Relaxed structures from a DFT study of an O vacancy holding one H in amorphous Ga-Zn oxide (Ga:Zn = 2:1)

They can include metastable forms and reference structures, such as a clean host or a free molecule. Learned potentials proposed many of the starting structures, and made any amorphous part.

A periodic cell (Ga48HO95Zn24, charge -1), relaxed in r2SCAN:
168
Lattice="12.9388 0 0 0 12.9388 0 0 0 12.9388" pbc="T T T"
O 1.285 8.939 0.082
Zn 0.537 3.025 0.165
Ga 5.59 4.47 0.23
O 10.004 12.364 0.16
O 7.433 1.238 0.291
O 4.269 8.194 0.303
O 9.034 4.788 0.422
Zn 3.705 12.635 0.492
Ga 9.13 0.875 0.892
O 6.947 9.307 0.883
Ga 5.152 9.713 0.896
O 11.701 10.114 1.056
O 5.203 3.029 1.241
Ga 10.098 6.114 1.202
O 6.174 5.898 1.284
Ga 4.407 6.654 1.273
Ga 1.022 7.586 1.276
O 1.855 12.441 1.349
O 10.406 2.115 1.443
Ga 6.116 1.487 1.584
O 9.706 7.812 1.737
Ga 10.617 11.579 1.714
O 4.936 0.133 1.836
O 0.53 2.534 1.978
O 12.427 7.43 2.222
O 12.124 12.626 2.177
Ga 11.951 1.558 2.297
Zn 8.231 8.937 2.254
Ga 11.189 8.825 2.359
O 10.846 5.038 2.469
O 2.394 7.878 2.482
O 9.161 0.005 2.597
O 3.809 5.732 2.705
O 4.766 9.784 2.661
O 9.74 10.276 2.715
Zn 4.096 3.722 2.871
Ga 0.855 11.976 2.859
Zn 6.599 5.42 3.143
Zn 2.885 9.769 3.147
O 0.94 10.144 3.134
Ga 1.778 3.442 3.151
O 6.972 1.466 3.264
O 1.069 5.206 3.393
Zn 12.272 5.963 3.607
Ga 2.371 6.469 3.71
H 5.71 7.006 3.696
Zn 4.536 12.694 3.725
O 8.286 6.063 3.778
Ga 7.702 12.742 3.761
Ga 9.66 4.847 3.88
Zn 9.737 1.561 4.03
O 5.694 3.99 4.007
O 11.628 1.72 4.108
O 7.562 9.033 4.071
Ga 5.915 9.893 4.137
O 11.47 9.044 4.249
O 3.131 11.473 4.194
O 6.306 11.682 4.17
O 9.03 3.263 4.466
O 0.831 12.774 4.542
Ga 0.337 9.199 4.647
Zn 9.793 9.967 4.621
Ga 6.17 2.397 4.726
O 4.64 1.365 4.811
O 1.258 2.866 4.886
O 10.92 5.648 5.041
Ga 5.003 7.11 5.11
Zn 7.889 7.422 5.116
O 1.104 7.535 5.061
O 8.724 0.358 5.193
Ga 0.152 1.405 5.181
O 3.367 6.303 5.342
O 4.821 8.97 5.322
Ga 2.141 11.77 5.74
O 0.877 10.362 6.004
O 6.386 6.78 6.247
O 9.085 10.65 6.192
Zn 3.672 1.623 6.385
O 6.95 2.372 6.423
Zn 8.78 3.146 6.387
Ga 10.019 6.132 6.511
O 9.313 7.862 6.517
Ga 1.161 3.586 6.59
Ga 2.042 6.705 6.604
O 2.085 0.486 6.748
Ga 9.052 12.422 6.728
O 8.527 5.044 6.84
O 12.727 2.259 6.871
O 0.7 5.34 7.035
O 2.902 3.254 7.139
Zn 4.182 9.349 7.12
O 3.506 11.131 7.06
Ga 6.909 5.619 7.538
Ga 9.214 9.405 7.55
O 10.674 12.723 7.473
O 2.463 8.24 7.62
Zn 0.941 9.411 7.642
O 9.735 2.353 7.821
O 4.87 0.932 7.908
Ga 6.67 1.354 7.926
O 7.58 12.64 7.857
Ga 11.399 1.501 8.009
O 10.81 5.641 8.101
O 3.088 5.84 8.18
O 5.715 4.449 8.288
O 12.758 7.829 8.307
Ga 3.854 4.206 8.384
Ga 12.588 6.031 8.449
Ga 4.109 12.259 8.367
Ga 1.491 0.742 8.491
O 10.649 10.028 8.52
O 4.907 8.251 8.561
O 7.747 9.761 8.597
O 12.737 0.211 8.682
Ga 11.625 11.667 8.798
O 7.672 6.62 8.928
Ga 3.384 7.421 9.11
O 0.155 10.397 9.121
Zn 6.673 8.245 9.243
Ga 7.231 11.414 9.23
Ga 9.429 6.149 9.298
O 1.503 2.29 9.509
Ga 11.784 8.883 9.462
O 5.366 11.408 9.465
O 2.645 12.576 9.451
O 7.263 2.065 9.599
Zn 9.424 2.899 9.661
O 11.448 2.269 9.792
O 10.316 7.628 9.883
Zn 6.063 3.54 10.023
O 4.086 3.324 10.068
O 12.927 5.367 10.131
Zn 1.706 11.02 10.174
Zn 0.025 3.372 10.302
O 9.199 4.7 10.405
O 3.132 9.691 10.445
O 10.891 12.244 10.435
O 2.775 6.906 10.767
O 7.838 12.088 10.793
Ga 2.758 2.311 10.878
Ga 4.8 10.34 10.881
O 6.202 9.126 10.974
Zn 7.775 1.016 11.236
Ga 11.242 0.952 11.165
O 11.851 9.04 11.309
Zn 9.516 11.363 11.476
O 9.617 1.841 11.648
O 6.608 4.391 11.662
Ga 10.201 8.08 11.691
O 1.82 3.706 11.765
Ga 8.171 5.327 11.842
O 0.692 11.46 11.792
Ga 2.478 5.443 11.859
Ga 12.445 5.717 11.917
O 8.343 7.149 11.865
Zn 2.807 8.495 11.945
O 9.174 9.573 11.991
O 2.721 0.919 12.111
O 12.004 3.962 12.239
Ga 7.52 8.788 12.174
O 12.69 1.249 12.32
Ga 12.817 10.005 12.543
O 11.056 6.679 12.59
O 4.594 11.004 12.622
Ga 1.107 0.064 12.68
O 3.989 5.365 12.846
Zn 10.275 3.368 12.874
O 1.049 6.142 12.91

A periodic cell (Ga48HO95Zn24, charge -1), relaxed in HSE06:
168
Lattice="12.9388 0 0 0 12.9388 0 0 0 12.9388" pbc="T T T"
O 1.278 8.91 0.066
Zn 0.53 3.018 0.155
Ga 5.592 4.475 0.224
O 9.976 12.351 0.19
O 7.45 1.241 0.308
O 4.272 8.192 0.319
O 9.043 4.791 0.4
Zn 3.712 12.641 0.495
O 6.955 9.305 0.878
Ga 5.164 9.709 0.898
Ga 9.113 0.844 0.952
O 11.712 10.099 1.052
O 5.22 3.036 1.233
Ga 10.097 6.114 1.192
O 6.171 5.892 1.285
Ga 4.415 6.647 1.272
Ga 1.018 7.572 1.27
O 1.855 12.453 1.349
O 10.405 2.09 1.426
Ga 6.122 1.497 1.591
O 9.709 7.807 1.742
Ga 10.644 11.559 1.708
O 4.938 0.155 1.836
O 0.515 2.535 1.974
O 12.421 7.419 2.207
O 12.128 12.62 2.177
Ga 11.946 1.549 2.292
Zn 8.242 8.95 2.256
Ga 11.193 8.814 2.355
O 10.822 5.041 2.468
O 2.37 7.876 2.487
O 9.151 0 2.642
O 3.808 5.75 2.707
O 4.768 9.797 2.656
O 9.764 10.275 2.72
Zn 4.098 3.73 2.866
Ga 0.867 11.985 2.864
Ga 1.766 3.444 3.145
Zn 6.597 5.418 3.147
Zn 2.888 9.775 3.14
O 0.948 10.157 3.137
O 6.963 1.471 3.277
O 1.064 5.21 3.396
Zn 12.26 5.951 3.591
Ga 2.364 6.47 3.709
H 5.7 7.019 3.687
Zn 4.536 12.704 3.727
O 8.279 6.056 3.79
Ga 7.687 12.755 3.791
Ga 9.654 4.851 3.889
O 5.692 3.988 4.01
Zn 9.739 1.555 4.064
O 11.629 1.7 4.099
O 7.544 9.036 4.058
Ga 5.907 9.894 4.135
O 11.494 9.04 4.239
O 3.124 11.485 4.193
O 6.3 11.681 4.175
O 9.051 3.266 4.488
O 0.829 12.779 4.544
Ga 0.353 9.201 4.642
Zn 9.849 9.986 4.628
Ga 6.159 2.402 4.737
O 4.636 1.374 4.818
O 1.248 2.874 4.883
O 10.911 5.658 5.04
Ga 4.994 7.109 5.108
Zn 7.874 7.433 5.11
O 1.113 7.544 5.069
O 8.708 0.365 5.219
Ga 0.152 1.41 5.171
O 3.36 6.309 5.339
O 4.821 8.965 5.32
Ga 2.143 11.767 5.742
O 0.883 10.359 6.002
O 6.375 6.774 6.239
O 9.108 10.657 6.189
Zn 3.669 1.616 6.395
O 6.939 2.371 6.433
Zn 8.764 3.16 6.407
Ga 10.011 6.145 6.505
O 9.308 7.872 6.511
Ga 1.161 3.584 6.587
Ga 2.039 6.703 6.602
Ga 9.044 12.421 6.742
O 2.09 0.475 6.752
O 8.523 5.061 6.848
O 12.728 2.256 6.859
O 0.703 5.337 7.043
O 2.898 3.256 7.138
Zn 4.173 9.34 7.117
O 3.51 11.126 7.061
Ga 6.905 5.633 7.539
Ga 9.213 9.412 7.545
O 10.652 12.728 7.503
O 2.455 8.227 7.629
Zn 0.931 9.403 7.639
O 9.752 2.373 7.829
O 4.866 0.915 7.906
Ga 6.658 1.349 7.934
O 7.572 12.64 7.862
Ga 11.403 1.502 8
O 10.803 5.667 8.092
O 3.09 5.833 8.173
O 5.713 4.464 8.289
O 12.752 7.828 8.313
Ga 3.857 4.204 8.377
Ga 12.58 6.034 8.445
Ga 4.107 12.249 8.369
Ga 1.491 0.726 8.49
O 10.648 10.028 8.516
O 12.736 0.2 8.649
O 4.897 8.247 8.565
O 7.746 9.774 8.585
Ga 11.621 11.668 8.807
O 7.67 6.639 8.918
Ga 3.385 7.402 9.104
O 0.15 10.395 9.12
Zn 6.665 8.263 9.239
Ga 7.227 11.418 9.232
Ga 9.42 6.162 9.287
O 2.641 12.561 9.444
O 1.514 2.27 9.507
Ga 11.779 8.886 9.46
O 5.366 11.411 9.473
O 7.231 2.052 9.604
Zn 9.457 2.904 9.673
O 11.485 2.263 9.778
O 10.314 7.631 9.882
Zn 6.059 3.544 10.021
O 4.081 3.32 10.057
O 12.914 5.368 10.124
Zn 1.705 11.01 10.18
Zn 0.048 3.377 10.292
O 9.185 4.715 10.385
O 3.144 9.701 10.47
O 10.912 12.242 10.453
O 2.788 6.892 10.764
O 7.846 12.09 10.786
Ga 2.761 2.308 10.872
Ga 4.808 10.348 10.893
O 6.21 9.137 10.979
Ga 11.257 0.961 11.147
Zn 7.786 1.017 11.239
O 11.85 9.039 11.303
Zn 9.515 11.371 11.487
O 9.627 1.855 11.588
O 6.605 4.408 11.658
Ga 10.203 8.078 11.683
O 1.822 3.704 11.754
Ga 8.174 5.333 11.83
O 0.705 11.446 11.808
Ga 2.478 5.439 11.863
Ga 12.439 5.707 11.913
O 8.344 7.152 11.864
Zn 2.82 8.484 11.944
O 9.179 9.568 11.984
O 2.723 0.916 12.102
O 11.998 3.959 12.237
Ga 7.529 8.79 12.172
O 12.696 1.236 12.312
Ga 12.823 9.988 12.538
O 11.057 6.678 12.582
O 4.611 11.005 12.634
Ga 1.114 0.058 12.675
O 3.987 5.363 12.849
Zn 10.264 3.348 12.867
O 1.044 6.131 12.901

A periodic cell (Ga48O96Zn24), relaxed in r2SCAN:
168
Lattice="12.9388 0 0 0 12.9388 0 0 0 12.9388" pbc="T T T"
O 10.174 12.417 0.031
Zn 0.514 2.971 0.099
O 1.339 8.837 0.138
O 7.454 1.242 0.211
O 3.802 5.391 0.235
Ga 5.427 4.489 0.289
O 8.949 4.753 0.438
O 4.309 8.276 0.377
Zn 3.747 12.673 0.521
Ga 9.129 0.807 0.82
O 6.995 9.365 0.914
Ga 5.207 9.788 0.903
O 11.773 10.11 1.053
O 6.135 5.926 1.167
Ga 10.009 6.086 1.194
Ga 1.055 7.395 1.218
O 5.213 3.016 1.341
O 1.864 12.436 1.388
Ga 6.2 1.497 1.541
O 10.356 2.057 1.481
Ga 4.381 6.809 1.508
Ga 10.578 11.529 1.645
O 9.728 7.819 1.684
O 4.986 0.185 1.854
O 0.486 2.521 1.954
O 12.496 7.433 2.234
O 12.077 12.573 2.218
Ga 11.904 1.49 2.29
O 2.545 7.108 2.268
Ga 11.229 8.808 2.321
Zn 8.259 8.926 2.305
O 9.033 12.627 2.322
O 10.736 5.061 2.515
O 4.804 10.014 2.655
O 9.852 10.186 2.756
Ga 0.807 11.92 2.83
O 2.875 4.383 2.962
Zn 6.617 5.629 3.021
O 1.179 10.092 3.145
O 7.119 1.47 3.207
Zn 4.431 3.414 3.226
Ga 1.275 3.549 3.257
O 5.079 6.917 3.264
Zn 3.066 10.128 3.294
O 8.283 6.226 3.729
Zn 12.023 6.176 3.681
Ga 7.816 12.723 3.683
Ga 2.235 6.103 3.8
Zn 4.694 12.89 3.772
Ga 9.53 4.912 3.922
O 0.64 5.142 3.883
O 11.768 1.76 4.123
O 6.01 4.131 4.058
O 7.479 9.081 4.057
O 11.612 8.992 4.234
Ga 5.905 9.999 4.171
O 6.369 11.791 4.277
Zn 9.935 1.77 4.417
O 3.307 11.723 4.361
O 4.71 1.783 4.574
O 8.913 3.321 4.584
Ga 0.472 9.15 4.635
O 0.776 12.62 4.552
Ga 6.546 2.526 4.678
Zn 10.014 9.982 4.672
O 1.447 2.683 4.884
Ga 4.803 7.176 5.03
O 1.23 7.517 5.033
O 8.926 0.303 5.071
O 10.784 5.673 5.103
Zn 7.802 7.507 5.114
Ga 0.267 1.278 5.249
O 4.69 9.046 5.263
O 3.317 6.107 5.364
Ga 2.169 11.758 5.804
O 0.95 10.31 6.005
O 6.241 6.82 6.104
Zn 3.705 1.692 6.214
O 9.146 10.658 6.159
O 7.073 2.29 6.424
Ga 1.163 3.574 6.547
O 9.253 7.925 6.489
Zn 8.774 3.273 6.59
Ga 9.899 6.197 6.559
Ga 2.033 6.641 6.638
O 2.094 0.534 6.672
Ga 9.052 12.424 6.686
O 12.732 2.267 6.827
O 8.382 5.139 6.795
O 0.653 5.304 7.026
O 2.894 3.241 7.112
Zn 4.154 9.304 7.138
O 3.445 11.077 7.148
Ga 6.764 5.731 7.481
Ga 9.203 9.437 7.548
O 10.629 12.759 7.504
O 2.454 8.181 7.645
O 4.853 0.887 7.708
Zn 0.939 9.361 7.652
O 7.573 12.625 7.796
Ga 6.638 1.319 7.911
O 9.835 2.468 7.904
Ga 11.436 1.488 8.026
O 10.69 5.649 8.126
O 3.023 5.794 8.228
O 5.676 4.471 8.255
O 12.709 7.791 8.288
Ga 1.539 0.745 8.45
Ga 3.827 4.174 8.385
Ga 12.495 5.993 8.412
Ga 4.128 12.262 8.352
O 12.796 0.15 8.501
O 4.903 8.183 8.546
O 10.657 10.024 8.511
O 7.724 9.781 8.566
Ga 11.654 11.651 8.76
O 7.601 6.677 8.875
Ga 3.384 7.367 9.145
O 0.168 10.361 9.122
Ga 7.252 11.433 9.211
Zn 6.647 8.296 9.286
Ga 9.321 6.177 9.353
O 2.67 12.595 9.441
O 1.526 2.261 9.495
Ga 11.771 8.86 9.467
O 5.39 11.467 9.474
O 7.153 2.018 9.574
O 11.532 2.158 9.836
Zn 9.595 2.954 9.771
O 10.265 7.642 9.897
O 4.089 3.273 10.044
Zn 6.064 3.56 10.004
O 12.835 5.301 10.083
Zn 1.739 11 10.14
Zn 0.063 3.338 10.26
O 9.065 4.715 10.438
O 10.974 12.203 10.409
O 3.174 9.693 10.474
O 7.914 12.097 10.749
O 2.868 6.862 10.842
Ga 2.774 2.273 10.872
Ga 4.819 10.403 10.902
O 6.226 9.193 10.994
Zn 7.771 1.028 11.164
Ga 11.241 0.869 11.256
O 11.885 8.97 11.322
Zn 9.571 11.324 11.415
O 9.627 1.85 11.616
O 6.447 4.401 11.691
Ga 10.197 8.058 11.714
O 1.835 3.672 11.755
O 0.773 11.38 11.808
Ga 8.02 5.323 11.904
Ga 2.469 5.424 11.946
Ga 12.342 5.635 11.858
O 8.292 7.142 11.864
Zn 2.9 8.492 11.986
O 9.198 9.567 12.019
O 2.734 0.898 12.128
O 11.938 3.887 12.237
Ga 7.526 8.8 12.208
O 12.708 1.177 12.389
Ga 12.891 9.915 12.544
O 10.995 6.613 12.582
O 4.646 11.083 12.63
Ga 1.145 12.937 12.682
O 0.93 6.037 12.842
Zn 10.211 3.347 12.925

A periodic cell (Ga48HO95Zn24, charge +1), relaxed in r2SCAN:
168
Lattice="12.9388 0 0 0 12.9388 0 0 0 12.9388" pbc="T T T"
O 3.777 5.335 0.012
O 10.222 12.426 0.008
Zn 0.459 2.958 0.101
Zn 10.173 3.351 0.067
O 7.467 1.258 0.187
O 4.259 8.287 0.208
O 1.299 8.836 0.174
Ga 5.425 4.502 0.351
O 8.902 4.777 0.443
Zn 3.786 12.674 0.447
Ga 9.141 0.797 0.786
Ga 5.204 9.754 0.82
O 6.985 9.33 0.906
O 11.734 10.095 1.069
Ga 9.955 6.119 1.192
Ga 4.141 6.765 1.205
Ga 1.011 7.353 1.195
O 5.22 3.009 1.346
O 1.883 12.379 1.35
Ga 6.218 1.494 1.517
O 10.338 2.034 1.541
O 5.787 5.964 1.465
Ga 10.548 11.514 1.638
O 4.991 0.182 1.814
O 9.721 7.837 1.761
O 0.478 2.503 1.963
O 2.58 7.09 2.223
O 8.958 12.533 2.219
O 12.032 12.566 2.244
O 12.5 7.408 2.265
Zn 8.312 9.082 2.276
Ga 11.896 1.491 2.35
Ga 11.246 8.794 2.364
O 10.625 5.055 2.515
O 4.714 9.841 2.565
Ga 0.759 11.926 2.758
O 2.91 4.395 2.909
O 9.861 10.192 2.852
Zn 2.959 10.176 2.973
O 1.123 10.099 3.067
O 7.135 1.455 3.181
Ga 1.32 3.54 3.23
Zn 4.448 3.404 3.251
Zn 6.312 5.856 3.351
H 6.508 8.276 3.507
Zn 11.981 6.069 3.638
Zn 4.716 0.031 3.728
Ga 7.848 12.72 3.653
O 0.655 5.137 3.808
Ga 2.25 6.099 3.809
O 8.168 6.284 3.8
Ga 9.402 4.95 3.923
O 7.09 8.973 3.891
O 6.033 4.106 4.062
O 11.841 1.663 4.201
O 6.383 11.809 4.246
O 11.699 9.019 4.252
Ga 5.471 10.224 4.253
O 3.614 11.481 4.36
O 1.045 12.643 4.43
Zn 10.014 1.834 4.517
O 4.743 1.789 4.567
O 8.875 3.315 4.597
Ga 0.569 9.128 4.607
Ga 6.645 2.532 4.664
Zn 10.236 10.069 4.772
O 1.513 2.712 4.872
Ga 4.946 7.076 4.936
O 8.975 0.304 5.024
O 1.314 7.498 4.982
O 10.732 5.657 5.07
Ga 0.44 1.229 5.269
O 3.368 6.055 5.336
Zn 7.751 7.512 5.259
O 4.641 8.951 5.293
Ga 2.329 11.693 5.734
O 1.044 10.308 5.953
O 9.131 10.667 6.119
Zn 3.76 1.714 6.215
O 7.107 2.276 6.43
O 6.213 6.962 6.358
Ga 1.21 3.584 6.546
O 9.266 7.947 6.478
O 2.118 0.505 6.585
Zn 8.773 3.301 6.634
Ga 9.918 6.21 6.551
Ga 2.12 6.618 6.617
Ga 9.045 12.447 6.661
O 12.824 2.247 6.833
O 8.388 5.17 6.818
O 0.702 5.315 7.024
O 2.939 3.237 7.116
Zn 4.19 9.246 7.146
O 3.539 11.07 7.116
Ga 9.2 9.461 7.537
O 10.63 12.77 7.473
Ga 6.78 5.731 7.571
O 2.463 8.164 7.628
Zn 0.965 9.365 7.62
O 4.864 0.902 7.715
O 7.582 12.638 7.791
Ga 6.647 1.337 7.929
O 9.894 2.502 7.901
Ga 11.476 1.49 8.004
O 10.728 5.671 8.105
O 3.1 5.788 8.216
O 5.726 4.426 8.305
O 12.723 7.803 8.272
Ga 4.158 12.261 8.346
O 12.816 0.135 8.447
Ga 1.554 0.744 8.373
Ga 3.875 4.156 8.394
Ga 12.538 6.005 8.406
O 7.72 9.787 8.544
O 10.662 10.03 8.483
O 4.871 8.276 8.683
Ga 11.654 11.66 8.729
O 7.627 6.655 8.972
Ga 3.369 7.368 9.139
O 0.169 10.366 9.076
Ga 7.263 11.438 9.206
Ga 9.374 6.179 9.341
Zn 6.665 8.29 9.278
O 1.557 2.251 9.426
Ga 11.787 8.873 9.447
O 2.67 12.601 9.386
O 5.407 11.484 9.477
O 7.151 2.032 9.595
O 11.571 2.139 9.837
Zn 9.671 2.953 9.789
O 10.287 7.655 9.898
O 4.086 3.292 10.083
Zn 6.062 3.558 10.089
O 12.823 5.293 10.089
Zn 1.708 11.041 10.103
Zn 0.102 3.325 10.223
O 9.13 4.716 10.434
O 3.137 9.745 10.448
O 10.995 12.208 10.383
O 7.945 12.097 10.736
Ga 2.765 2.246 10.835
O 2.706 6.892 10.785
Ga 4.815 10.375 10.856
O 6.263 9.22 10.986
Zn 7.795 1.026 11.15
Ga 11.255 0.857 11.268
O 11.895 8.989 11.306
Zn 9.601 11.329 11.393
O 9.651 1.851 11.636
O 1.742 3.63 11.683
Ga 10.219 8.078 11.709
O 6.448 4.487 11.754
Ga 2.372 5.385 11.801
O 0.758 11.369 11.796
Ga 8.068 5.338 11.851
Ga 12.291 5.612 11.863
O 8.323 7.158 11.912
Zn 2.764 8.54 11.899
O 2.745 0.88 12.094
O 9.231 9.588 12.054
Ga 7.557 8.825 12.191
O 11.878 3.89 12.289
O 12.726 1.164 12.387
O 10.997 6.646 12.614
Ga 12.862 9.928 12.555
O 4.66 11.076 12.588
Ga 1.162 12.925 12.655
O 0.909 6.003 12.829

A periodic cell (Ga48HO95Zn24, charge +1), relaxed in HSE06:
168
Lattice="12.9388 0 0 0 12.9388 0 0 0 12.9388" pbc="T T T"
O 3.784 5.337 0.006
O 10.192 12.407 0.035
Zn 0.458 2.957 0.095
Zn 10.174 3.336 0.05
O 7.484 1.254 0.209
O 4.26 8.288 0.228
O 1.296 8.815 0.152
Ga 5.43 4.504 0.344
O 8.922 4.782 0.427
Zn 3.785 12.68 0.452
Ga 9.142 0.781 0.822
Ga 5.21 9.752 0.826
O 6.987 9.325 0.891
O 11.745 10.094 1.071
Ga 9.973 6.116 1.182
Ga 4.145 6.759 1.207
Ga 1.016 7.347 1.186
O 5.237 3.012 1.337
O 1.878 12.405 1.353
Ga 6.228 1.499 1.528
O 10.349 2.025 1.526
O 5.782 5.953 1.465
Ga 10.562 11.512 1.648
O 4.99 0.203 1.815
O 9.738 7.829 1.756
O 0.472 2.511 1.962
O 2.579 7.069 2.213
Zn 8.326 9.073 2.246
O 12.044 12.566 2.238
Ga 11.9 1.488 2.344
O 12.508 7.409 2.253
O 8.981 12.549 2.27
Ga 11.255 8.792 2.354
O 10.632 5.065 2.516
O 4.733 9.869 2.57
O 9.864 10.189 2.838
Ga 0.771 11.932 2.765
O 2.901 4.383 2.915
Zn 2.984 10.191 3.035
O 1.139 10.11 3.074
O 7.119 1.453 3.206
Zn 4.443 3.395 3.231
Ga 1.311 3.539 3.232
Zn 6.332 5.822 3.345
H 6.543 8.239 3.508
Zn 11.991 6.075 3.635
Zn 4.715 0.01 3.726
Ga 7.847 12.73 3.677
O 0.659 5.138 3.804
Ga 2.251 6.094 3.802
O 8.176 6.267 3.806
Ga 9.425 4.952 3.929
O 7.115 8.948 3.874
O 6.014 4.085 4.073
O 11.832 1.655 4.188
O 11.704 9.025 4.235
Ga 5.546 10.182 4.234
O 6.394 11.791 4.245
O 3.577 11.515 4.376
O 1.01 12.643 4.444
Zn 10.007 1.823 4.514
O 4.722 1.771 4.576
O 8.917 3.329 4.613
Ga 0.567 9.132 4.599
Ga 6.58 2.506 4.69
Zn 10.24 10.079 4.755
O 1.489 2.716 4.875
Ga 4.948 7.08 4.926
O 1.307 7.502 4.973
O 8.963 0.309 5.051
O 10.737 5.687 5.071
Ga 0.419 1.236 5.263
O 3.361 6.075 5.324
Zn 7.759 7.483 5.268
O 4.671 8.964 5.288
Ga 2.306 11.701 5.745
O 1.035 10.303 5.951
O 9.155 10.671 6.123
Zn 3.741 1.701 6.23
O 6.212 6.945 6.348
O 7.09 2.277 6.439
O 9.265 7.949 6.488
O 2.104 0.505 6.596
Zn 8.756 3.31 6.628
Ga 1.201 3.58 6.55
Ga 9.924 6.216 6.554
Ga 2.111 6.619 6.604
Ga 9.043 12.443 6.676
O 12.81 2.248 6.825
O 8.394 5.183 6.836
O 0.701 5.313 7.028
O 2.93 3.242 7.113
Zn 4.172 9.253 7.134
O 3.514 11.071 7.128
Ga 9.204 9.467 7.538
O 10.613 12.774 7.502
Ga 6.78 5.737 7.577
O 2.451 8.155 7.624
Zn 0.953 9.362 7.618
O 4.86 0.884 7.713
O 7.576 12.637 7.793
Ga 6.636 1.329 7.936
O 9.892 2.511 7.894
Ga 11.466 1.494 7.998
O 10.728 5.691 8.109
O 3.094 5.783 8.2
O 5.719 4.442 8.31
O 12.719 7.807 8.284
O 12.803 0.137 8.436
Ga 1.542 0.734 8.38
Ga 3.873 4.159 8.384
Ga 12.536 6.012 8.405
Ga 4.147 12.254 8.351
O 7.721 9.798 8.536
O 10.661 10.034 8.489
O 4.858 8.271 8.665
Ga 11.649 11.665 8.745
O 7.622 6.67 8.969
Ga 3.369 7.354 9.121
O 0.165 10.371 9.079
Ga 7.255 11.442 9.204
Ga 9.366 6.194 9.338
Zn 6.65 8.307 9.262
O 1.558 2.242 9.426
O 2.661 12.598 9.386
Ga 11.784 8.881 9.451
O 5.403 11.486 9.481
O 7.115 2.015 9.605
O 11.582 2.15 9.821
Zn 9.685 2.971 9.778
O 10.286 7.659 9.899
O 4.075 3.293 10.07
Zn 6.049 3.558 10.088
O 12.821 5.297 10.083
Zn 1.707 11.037 10.117
Zn 0.116 3.333 10.213
O 9.121 4.728 10.42
O 11.003 12.213 10.401
O 3.148 9.76 10.47
O 7.944 12.097 10.727
Ga 2.763 2.247 10.831
O 2.727 6.88 10.775
Ga 4.821 10.389 10.87
O 6.258 9.222 10.983
Ga 11.263 0.879 11.242
Zn 7.8 1.022 11.156
O 11.89 8.996 11.307
Zn 9.592 11.339 11.405
O 9.657 1.854 11.607
O 1.749 3.633 11.678
Ga 10.22 8.079 11.704
O 6.455 4.487 11.756
Ga 8.074 5.339 11.847
Ga 2.379 5.385 11.799
O 0.765 11.365 11.814
Ga 12.296 5.61 11.856
O 8.321 7.156 11.909
Zn 2.781 8.528 11.894
O 9.225 9.581 12.04
O 2.742 0.883 12.088
Ga 7.556 8.821 12.177
O 11.882 3.893 12.284
O 12.727 1.163 12.373
O 11.002 6.645 12.6
Ga 12.866 9.92 12.556
O 4.673 11.078 12.601
Ga 1.161 12.928 12.654
O 0.913 6.001 12.817
